Relaxed structures: P21/c MoO2(10-1) on R-3c LaAlO3(0001)

2 cells of MoO2(10-1) on 2 of LaAlO3(0001), with [101] along [2-1-10]; the film is strained by −3.9% and −4.8% in the plane and +5.4% along its normal. The learned potential PET-MAD placed the film on the substrate, for up to three pairs of terminations. DFT then relaxed up to 6 Å on each side of the interface, with the rest of the substrate held and the rest of the film rigid, and the same atoms of each slab alone.

The slab of R-3c LaAlO3(0001) alone (18 Al, 18 La and 54 O atoms), relaxed in r2SCAN+rVV10:
90
Lattice="-2.6748 4.6329 0 -8.0244 -4.6329 0 0 0 33.6" pbc="T T F"
O -5.95 2.6 6.739
La -5.327 -2.929 7
O -6.594 -0.942 7.164
O -9.304 -0.268 7.303
Al -8.057 -1.295 8.18
Al -5.385 3.041 8.277
O -6.782 -2.535 9.138
O -2.523 -0.035 9.076
O -4.114 2.171 9.133
O -9.333 -2.216 9.163
O -4.148 -2.184 9.2
La -10.658 -0.005 9.157
La -5.385 -0.006 9.243
O -7.773 -0.012 9.412
Al -2.652 1.532 10.131
Al -5.378 -3.07 10.323
O -5.556 -1.486 11.326
O -3.944 0.643 11.315
O -2.798 3.088 11.316
La -8.071 -1.582 11.373
La -2.634 -1.514 11.415
O -9.307 0.681 11.401
O -1.303 0.866 11.355
O -6.605 1.007 11.428
Al -5.362 0.017 12.446
Al 0 0.002 12.437
O -7.874 -3.089 13.535
La -5.35 -3.089 13.535
O -9.437 -0.902 13.535
O -4.087 -0.902 13.535
O -6.762 -0.642 13.535
O -1.413 -0.642 13.535
O -5.199 1.544 13.535
La -2.675 1.544 13.535
Al -8.024 -1.544 14.624
Al -2.675 -1.544 14.624
O -6.612 -2.186 15.713
O -8.175 0 15.713
La -5.35 0 15.713
O -2.825 0 15.713
La 0 0 15.713
O -6.612 2.186 15.713
O -1.262 2.186 15.713
O -3.937 2.447 15.713
Al -5.35 -3.089 16.802
Al -2.675 1.544 16.802
O -6.762 -3.73 17.89
La -8.024 -1.544 17.89
O -5.199 -1.544 17.89
La -2.675 -1.544 17.89
O -6.762 0.642 17.89
O -1.413 0.642 17.89
O -4.087 0.902 17.89
O -2.524 3.089 17.89
Al -5.35 0 18.979
Al 0 0 18.979
O -8.175 -3.089 20.068
La -5.35 -3.089 20.068
O -6.612 -0.902 20.068
O -9.287 -0.642 20.068
O -3.937 -0.642 20.068
O -5.5 1.544 20.068
La -2.675 1.544 20.068
O -3.937 3.73 20.068
Al -8.024 -1.547 21.173
Al -5.336 3.069 21.165
La -7.98 -4.598 22.234
La -5.384 -0.028 22.202
O -4.091 2.069 22.176
O -1.395 2.408 22.213
O -6.723 -2.411 22.262
O -4.087 -2.183 22.298
O -2.458 -0.063 22.29
O -7.902 0 22.296
Al -2.647 1.524 23.295
Al -5.374 -3.079 23.478
O -2.938 3.104 24.19
O -3.879 0.623 24.401
O -9.393 0.668 24.447
La -5.32 3.091 24.389
La -8.058 -1.542 24.466
O -6.586 0.908 24.468
O -1.238 0.996 24.483
O -5.498 -1.512 24.557
Al -5.311 0.058 25.335
Al -2.659 4.383 25.422
O -9.45 -1.272 26.312
O -1.45 -0.623 26.436
La -2.691 1.4 26.669
O -4.77 0.578 26.857

The strained slab of P21/c MoO2(10-1) alone (20 Mo and 40 O atoms), relaxed in r2SCAN+rVV10:
60
Lattice="-2.6748 4.6329 0 -8.0244 -4.6329 0 0 0 25.92" pbc="T T F"
O -8.506 -3.243 6.671
O -9.803 -0.975 6.67
O -4.494 -0.927 6.671
O -5.79 1.342 6.67
Mo -4.172 -2.324 7.938
Mo -0.159 -0.007 7.938
Mo -5.479 0.018 8.026
Mo -1.467 2.334 8.026
O -5.971 -1.817 8.566
O -7.298 0.513 8.62
O -1.959 0.499 8.566
O -3.286 2.829 8.62
O -7.233 -4.09 9.41
O -3.221 -1.774 9.41
O -8.457 -1.695 9.465
O -4.445 0.622 9.465
Mo -6.725 -2.406 10.384
Mo -2.713 -0.09 10.384
Mo -8.233 0.135 10.453
Mo -4.22 2.452 10.453
O -6.525 -0.593 11.285
O -2.513 1.724 11.285
O -5.116 -2.841 11.427
O -1.104 -0.524 11.427
O -7.802 -2.848 11.88
O -3.79 -0.531 11.88
O -9.243 -0.534 11.982
O -5.231 1.782 11.982
Mo -5.436 -0.054 12.875
Mo -1.424 2.262 12.875
Mo -4.169 -2.112 13.005
Mo -0.157 0.204 13.005
O -7.011 0.712 13.931
O -2.998 3.028 13.931
O -5.761 -1.605 14.06
O -1.749 0.712 14.06
O -8.433 -1.637 14.395
O -4.42 0.679 14.395
O -7.055 -3.87 14.539
O -3.043 -1.553 14.539
Mo -8.059 0.013 15.417
Mo -4.047 2.329 15.417
Mo -6.891 -2.107 15.517
Mo -2.879 0.209 15.517
O -5.222 -2.86 16.502
O -1.21 -0.544 16.502
O -6.523 -0.453 16.591
O -2.511 1.864 16.591
O -9.152 -0.451 17.024
O -5.14 1.866 17.024
O -7.86 -2.774 17.19
O -3.847 -0.458 17.19
Mo -4.164 -2.276 17.93
Mo -0.152 0.041 17.93
Mo -5.548 0.212 18.039
Mo -1.536 2.528 18.039
O -5.379 -1.363 19.098
O -1.367 0.954 19.098
O -6.259 1.296 19.407
O -2.246 3.612 19.407
